Relaxed structures: P-4m2 Si3Ge(112) [diamond structure (110)] on Amm2 BaTiO3(010)

1 cell of Si3Ge(112) on 2 of BaTiO3(010), with [1-10] along [001]; the film is strained by +3.9% and +2.4% in the plane and −1.6% along its normal. The learned potential PET-MAD placed the film on the substrate, for up to three pairs of terminations. DFT then relaxed up to 6 Å on each side of the interface, with the rest of the substrate held and the rest of the film rigid, and the same atoms of each slab alone.

The strained slab of P-4m2 Si3Ge(112) [diamond structure (110)] alone (Ge12H4Si36), relaxed in r2SCAN+rVV10:
52
Lattice="0 5.6833 0 -7.9432 0 0 0 0 35.84" pbc="T T F"
Ge -0.006 3.929 6.766
Si -3.935 3.767 7.005
Si -5.976 2.768 7.547
Si -1.932 2.708 7.57
Ge -5.963 0.844 8.882
Si -1.944 0.843 8.914
Si -3.928 5.224 8.851
Si -0.007 5.152 8.885
Si -5.959 2.395 10.799
Si -1.945 2.396 10.77
Si -7.921 3.779 10.799
Ge -3.955 3.796 10.793
Si -5.943 0.95 12.702
Ge -1.958 0.933 12.716
Si -7.895 5.216 12.695
Si -3.981 5.242 12.723
Si -5.919 2.374 14.602
Si -2.004 2.401 14.63
Ge -7.925 3.775 14.623
Si -3.967 3.791 14.609
Ge -5.948 0.933 16.53
Si -1.99 0.95 16.516
Si -3.942 5.216 16.508
Si -0.028 5.242 16.537
Si -5.994 2.401 18.444
Si -1.966 2.374 18.415
Ge -3.972 3.775 18.436
Si -0.014 3.791 18.423
Si -5.981 0.95 20.329
Ge -1.995 0.933 20.343
Si -7.932 5.216 20.322
Si -4.018 5.242 20.35
Si -5.956 2.374 22.229
Si -4.004 3.791 22.236
Ge -0.019 3.775 22.25
Si -2.041 2.401 22.257
Si -2.011 0.953 24.139
Si -3.965 5.228 24.125
Ge -5.972 0.936 24.156
Si -0.049 5.24 24.165
Si -1.98 2.393 26.028
Si -0.021 3.779 26.036
Si -5.998 2.413 26.063
Ge -3.982 3.783 26.059
Si -5.988 0.922 27.887
Ge -1.984 0.912 27.902
Si -7.936 5.241 27.886
Si -4.009 5.295 27.918
H -6.015 1.699 29.164
H -1.96 1.746 29.197
H -7.925 4.447 29.154
H -4.011 4.495 29.18
